Relaxed structures: Fm-3m MgO(100) on Fdd2 Ba3P4(010)

10 cells of MgO(100) on 2 of Ba3P4(010), with [011] along [001]; the film is strained by +4.5% and +0.2% in the plane and −1.1% along its normal. The learned potential PET-MAD placed the film on the substrate, for up to three pairs of terminations. DFT then relaxed up to 6 Å on each side of the interface, with the rest of the substrate held and the rest of the film rigid, and the same atoms of each slab alone.

The interface (30 Ba, 90 Mg, 90 O and 40 P atoms), relaxed in r2SCAN+rVV10:
250
Lattice="6.1838 0 0 0 14.8237 0 0 0 53.76" pbc="T T F"
Ba 1.754 3.88 6.663
P 4.825 5.068 6.731
Ba 4.846 11.292 6.663
P 1.734 12.479 6.731
P 3.07 1.131 8.006
P 6.162 8.542 8.006
P 6.146 6.246 8.061
P 3.054 13.658 8.061
Ba 3.134 7.273 8.293
Ba 0.042 14.685 8.293
P 1.713 2.287 9.405
P 4.805 9.699 9.405
Ba 4.762 3.569 9.606
Ba 1.67 10.981 9.606
Ba 0.053 7.348 11.159
Ba 3.145 14.76 11.159
P 3.228 5.961 11.264
P 0.136 13.373 11.264
P 4.6 4.859 12.613
P 1.508 12.271 12.613
P 4.6 2.552 12.726
Ba 1.549 3.706 12.669
P 1.508 9.964 12.726
Ba 4.641 11.118 12.669
Ba 0.053 0.078 14.147
P 3.222 1.435 14.062
Ba 3.145 7.49 14.147
P 0.13 8.847 14.062
Ba 4.691 3.784 15.746
Ba 1.599 11.195 15.746
P 1.676 5.141 15.831
P 4.768 12.553 15.831
Ba 3.095 0 17.223
P 3.054 6.258 17.167
Ba 0.003 7.412 17.223
P 6.146 13.67 17.167
P 6.146 1.154 17.28
P 3.054 8.565 17.28
P 4.768 2.271 18.616
P 1.676 9.683 18.616
Ba 1.599 3.628 18.701
Ba 4.691 11.04 18.701
Ba 3.145 7.334 20.3
Ba 0.053 14.746 20.3
P 0.13 5.977 20.385
P 3.222 13.389 20.385
P 1.508 4.859 21.721
P 4.6 12.271 21.721
P 1.508 2.552 21.834
Ba 4.641 3.706 21.778
P 4.6 9.964 21.834
Ba 1.549 11.118 21.778
P 0.117 1.438 23.16
P 3.208 8.851 23.162
Ba 3.124 0.047 23.29
Ba 0.043 7.474 23.256
Ba 1.638 3.823 24.819
Ba 4.693 11.211 24.879
P 4.809 5.128 24.976
P 1.68 12.542 25.024
Ba 0.025 0.127 26.194
Ba 3.117 7.478 26.177
P 3.055 1.159 26.339
P 6.152 8.538 26.307
P 6.169 6.265 26.384
P 3.048 13.682 26.43
P 1.739 2.373 27.636
P 4.812 9.606 27.719
Ba 4.75 3.593 27.761
Ba 1.631 10.917 27.798
Mg 5.286 8.62 30.325
Mg 2.186 2.61 30.358
O 3.823 4.148 30.384
O 3.808 1.173 30.53
O 0.627 4.141 30.487
Mg 2.197 5.633 30.528
O 0.686 7.122 30.506
O 3.745 7.1 30.491
O 0.754 10.125 30.473
Mg 5.281 11.547 30.538
O 0.692 13.01 30.463
Mg 2.233 14.531 30.517
O 0.642 1.132 30.591
Mg 5.336 5.678 30.569
Mg 2.233 8.584 30.591
O 3.703 10.124 30.579
O 3.768 13.039 30.554
Mg 5.307 14.513 30.587
Mg 5.356 2.597 30.684
Mg 2.265 11.599 30.739
Mg 0.703 1.168 32.629
Mg 3.745 1.183 32.611
O 2.228 2.67 32.577
O 5.307 2.67 32.649
Mg 0.692 4.142 32.597
Mg 3.752 4.141 32.584
O 2.225 5.616 32.585
O 5.306 5.627 32.602
Mg 0.66 7.129 32.592
Mg 3.778 7.118 32.59
O 2.216 8.59 32.624
O 5.314 8.6 32.58
Mg 0.658 10.061 32.605
Mg 3.788 10.056 32.629
O 5.325 11.557 32.612
Mg 0.667 13.045 32.632
Mg 3.782 13.054 32.646
O 2.224 14.512 32.617
O 5.316 14.507 32.638
O 2.212 11.572 32.684
O 0.681 1.183 34.689
O 3.763 1.181 34.686
Mg 2.224 2.67 34.683
Mg 5.311 2.668 34.693
O 0.679 4.147 34.679
O 3.763 4.148 34.679
Mg 2.222 5.629 34.678
Mg 5.311 5.625 34.68
O 0.673 7.106 34.676
O 3.767 7.109 34.676
Mg 2.219 8.588 34.688
Mg 5.314 8.587 34.685
O 0.67 10.068 34.689
O 3.772 10.07 34.691
Mg 2.218 11.553 34.706
Mg 5.318 11.554 34.696
O 0.672 13.042 34.699
O 3.772 13.039 34.7
Mg 2.223 14.519 34.698
Mg 5.314 14.525 34.699
Mg 0.675 1.18 36.761
Mg 3.767 1.18 36.761
O 2.221 2.662 36.761
O 5.313 2.662 36.761
Mg 0.675 4.145 36.761
Mg 3.767 4.145 36.761
O 2.221 5.627 36.761
O 5.313 5.627 36.761
Mg 0.675 7.109 36.761
Mg 3.767 7.109 36.761
O 2.221 8.592 36.761
O 5.313 8.592 36.761
Mg 0.675 10.074 36.761
Mg 3.767 10.074 36.761
O 2.221 11.556 36.761
O 5.313 11.556 36.761
Mg 0.675 13.039 36.761
Mg 3.767 13.039 36.761
O 2.221 14.521 36.761
O 5.313 14.521 36.761
O 0.675 1.18 38.831
O 3.767 1.18 38.831
Mg 2.221 2.662 38.831
Mg 5.313 2.662 38.831
O 0.675 4.145 38.831
O 3.767 4.145 38.831
Mg 2.221 5.627 38.831
Mg 5.313 5.627 38.831
O 0.675 7.109 38.831
O 3.767 7.109 38.831
Mg 2.221 8.592 38.831
Mg 5.313 8.592 38.831
O 0.675 10.074 38.831
O 3.767 10.074 38.831
Mg 2.221 11.556 38.831
Mg 5.313 11.556 38.831
O 0.675 13.039 38.831
O 3.767 13.039 38.831
Mg 2.221 14.521 38.831
Mg 5.313 14.521 38.831
Mg 0.675 1.18 40.901
Mg 3.767 1.18 40.901
O 2.221 2.662 40.901
O 5.313 2.662 40.901
Mg 0.675 4.145 40.901
Mg 3.767 4.145 40.901
O 2.221 5.627 40.901
O 5.313 5.627 40.901
Mg 0.675 7.109 40.901
Mg 3.767 7.109 40.901
O 2.221 8.592 40.901
O 5.313 8.592 40.901
Mg 0.675 10.074 40.901
Mg 3.767 10.074 40.901
O 2.221 11.556 40.901
O 5.313 11.556 40.901
Mg 0.675 13.039 40.901
Mg 3.767 13.039 40.901
O 2.221 14.521 40.901
O 5.313 14.521 40.901
O 0.673 1.179 42.959
O 3.765 1.179 42.959
Mg 2.217 2.662 42.974
Mg 5.31 2.662 42.974
O 0.673 4.144 42.959
O 3.765 4.144 42.959
Mg 2.217 5.627 42.974
Mg 5.31 5.627 42.974
O 0.673 7.109 42.959
O 3.765 7.109 42.959
Mg 2.217 8.591 42.974
Mg 5.31 8.591 42.974
O 0.673 10.073 42.959
O 3.765 10.073 42.959
Mg 2.217 11.556 42.974
Mg 5.31 11.556 42.974
O 0.673 13.038 42.959
O 3.765 13.038 42.959
Mg 2.217 14.521 42.974
Mg 5.31 14.521 42.974
Mg 0.673 1.18 45.044
Mg 3.765 1.18 45.044
O 2.218 2.662 45.026
O 5.31 2.662 45.026
Mg 0.673 4.145 45.044
Mg 3.765 4.145 45.044
O 2.218 5.626 45.026
O 5.31 5.626 45.026
Mg 0.673 7.11 45.044
Mg 3.765 7.11 45.044
O 2.218 8.591 45.026
O 5.31 8.591 45.026
Mg 0.673 10.075 45.044
Mg 3.765 10.075 45.044
O 2.218 11.556 45.026
O 5.31 11.556 45.026
Mg 0.673 13.039 45.044
Mg 3.765 13.039 45.044
O 2.218 14.521 45.026
O 5.31 14.521 45.026
O 0.674 1.18 47.128
O 3.766 1.18 47.128
Mg 2.219 2.662 47.105
Mg 5.311 2.662 47.105
O 0.674 4.144 47.128
O 3.766 4.144 47.128
Mg 2.219 5.627 47.105
Mg 5.311 5.627 47.105
O 0.674 7.109 47.128
O 3.766 7.109 47.128
Mg 2.219 8.592 47.105
Mg 5.311 8.592 47.105
O 0.674 10.074 47.128
O 3.766 10.074 47.128
Mg 2.219 11.556 47.105
Mg 5.311 11.556 47.105
O 0.674 13.039 47.128
O 3.766 13.039 47.128
Mg 2.219 14.521 47.105
Mg 5.311 14.521 47.105

The strained slab of Fm-3m MgO(100) alone (90 Mg and 90 O atoms), relaxed in r2SCAN+rVV10:
180
Lattice="6.1838 0 0 0 14.8237 0 0 0 30.24" pbc="T T F"
O 0.667 1.175 6.808
O 3.759 1.175 6.808
O 0.667 4.14 6.808
O 3.759 4.14 6.808
O 0.667 7.105 6.808
O 3.759 7.105 6.808
O 0.667 10.069 6.808
O 3.759 10.069 6.808
O 0.667 13.034 6.808
O 3.759 13.034 6.808
Mg 2.213 2.658 6.852
Mg 5.305 2.658 6.852
Mg 2.213 5.622 6.852
Mg 5.305 5.622 6.852
Mg 2.213 8.587 6.852
Mg 5.305 8.587 6.852
Mg 2.213 11.552 6.852
Mg 5.305 11.552 6.852
Mg 2.213 14.517 6.852
Mg 5.305 14.517 6.852
Mg 0.667 1.175 8.901
Mg 3.759 1.175 8.901
O 2.213 2.658 8.909
O 5.305 2.658 8.909
Mg 0.667 4.14 8.901
Mg 3.759 4.14 8.901
O 2.213 5.622 8.909
O 5.305 5.622 8.909
Mg 0.667 7.105 8.901
Mg 3.759 7.105 8.901
O 2.213 8.587 8.909
O 5.305 8.587 8.909
Mg 0.667 10.069 8.901
Mg 3.759 10.069 8.901
O 2.213 11.552 8.909
O 5.305 11.552 8.909
Mg 0.667 13.034 8.901
Mg 3.759 13.034 8.901
O 2.213 14.517 8.909
O 5.305 14.517 8.909
O 0.667 1.175 10.977
O 3.759 1.175 10.977
Mg 2.213 2.658 10.979
Mg 5.305 2.658 10.979
O 0.667 4.14 10.977
O 3.759 4.14 10.977
Mg 2.213 5.622 10.979
Mg 5.305 5.622 10.979
O 0.667 7.105 10.977
O 3.759 7.105 10.977
Mg 2.213 8.587 10.979
Mg 5.305 8.587 10.979
O 0.667 10.069 10.977
O 3.759 10.069 10.977
Mg 2.213 11.552 10.979
Mg 5.305 11.552 10.979
O 0.667 13.034 10.977
O 3.759 13.034 10.977
Mg 2.213 14.517 10.979
Mg 5.305 14.517 10.979
Mg 0.667 1.175 13.05
Mg 3.759 1.175 13.05
O 2.213 2.658 13.05
O 5.305 2.658 13.05
Mg 0.667 4.14 13.05
Mg 3.759 4.14 13.05
O 2.213 5.622 13.05
O 5.305 5.622 13.05
Mg 0.667 7.105 13.05
Mg 3.759 7.105 13.05
O 2.213 8.587 13.05
O 5.305 8.587 13.05
Mg 0.667 10.069 13.05
Mg 3.759 10.069 13.05
O 2.213 11.552 13.05
O 5.305 11.552 13.05
Mg 0.667 13.034 13.05
Mg 3.759 13.034 13.05
O 2.213 14.517 13.05
O 5.305 14.517 13.05
O 0.667 1.175 15.12
O 3.759 1.175 15.12
Mg 2.213 2.658 15.12
Mg 5.305 2.658 15.12
O 0.667 4.14 15.12
O 3.759 4.14 15.12
Mg 2.213 5.622 15.12
Mg 5.305 5.622 15.12
O 0.667 7.105 15.12
O 3.759 7.105 15.12
Mg 2.213 8.587 15.12
Mg 5.305 8.587 15.12
O 0.667 10.069 15.12
O 3.759 10.069 15.12
Mg 2.213 11.552 15.12
Mg 5.305 11.552 15.12
O 0.667 13.034 15.12
O 3.759 13.034 15.12
Mg 2.213 14.517 15.12
Mg 5.305 14.517 15.12
Mg 0.667 1.175 17.19
Mg 3.759 1.175 17.19
O 2.213 2.658 17.19
O 5.305 2.658 17.19
Mg 0.667 4.14 17.19
Mg 3.759 4.14 17.19
O 2.213 5.622 17.19
O 5.305 5.622 17.19
Mg 0.667 7.105 17.19
Mg 3.759 7.105 17.19
O 2.213 8.587 17.19
O 5.305 8.587 17.19
Mg 0.667 10.069 17.19
Mg 3.759 10.069 17.19
O 2.213 11.552 17.19
O 5.305 11.552 17.19
Mg 0.667 13.034 17.19
Mg 3.759 13.034 17.19
O 2.213 14.517 17.19
O 5.305 14.517 17.19
O 0.665 1.175 19.248
O 3.757 1.175 19.248
O 0.665 4.139 19.248
O 3.757 4.139 19.248
O 0.665 7.104 19.248
O 3.757 7.104 19.248
O 0.665 10.069 19.248
O 3.757 10.069 19.248
O 0.665 13.034 19.248
O 3.757 13.034 19.248
Mg 2.21 2.657 19.263
Mg 5.302 2.657 19.263
Mg 2.21 5.622 19.263
Mg 5.302 5.622 19.263
Mg 2.21 8.587 19.263
Mg 5.302 8.587 19.263
Mg 2.21 11.551 19.263
Mg 5.302 11.551 19.263
Mg 2.21 14.516 19.263
Mg 5.302 14.516 19.263
Mg 0.666 1.176 21.333
Mg 3.758 1.176 21.333
O 2.211 2.657 21.316
O 5.303 2.657 21.316
Mg 0.666 4.141 21.333
Mg 3.758 4.141 21.333
O 2.211 5.622 21.316
O 5.303 5.622 21.316
Mg 0.666 7.105 21.333
Mg 3.758 7.105 21.333
O 2.211 8.586 21.316
O 5.303 8.586 21.316
Mg 0.666 10.07 21.333
Mg 3.758 10.07 21.333
O 2.211 11.551 21.316
O 5.303 11.551 21.316
Mg 0.666 13.035 21.333
Mg 3.758 13.035 21.333
O 2.211 14.516 21.316
O 5.303 14.516 21.316
O 0.666 1.175 23.417
O 3.758 1.175 23.417
Mg 2.211 2.658 23.395
Mg 5.303 2.658 23.395
O 0.666 4.14 23.417
O 3.758 4.14 23.417
Mg 2.211 5.622 23.395
Mg 5.303 5.622 23.395
O 0.666 7.105 23.417
O 3.758 7.105 23.417
Mg 2.211 8.587 23.395
Mg 5.303 8.587 23.395
O 0.666 10.069 23.417
O 3.758 10.069 23.417
Mg 2.211 11.552 23.395
Mg 5.303 11.552 23.395
O 0.666 13.034 23.417
O 3.758 13.034 23.417
Mg 2.211 14.516 23.395
Mg 5.303 14.516 23.395
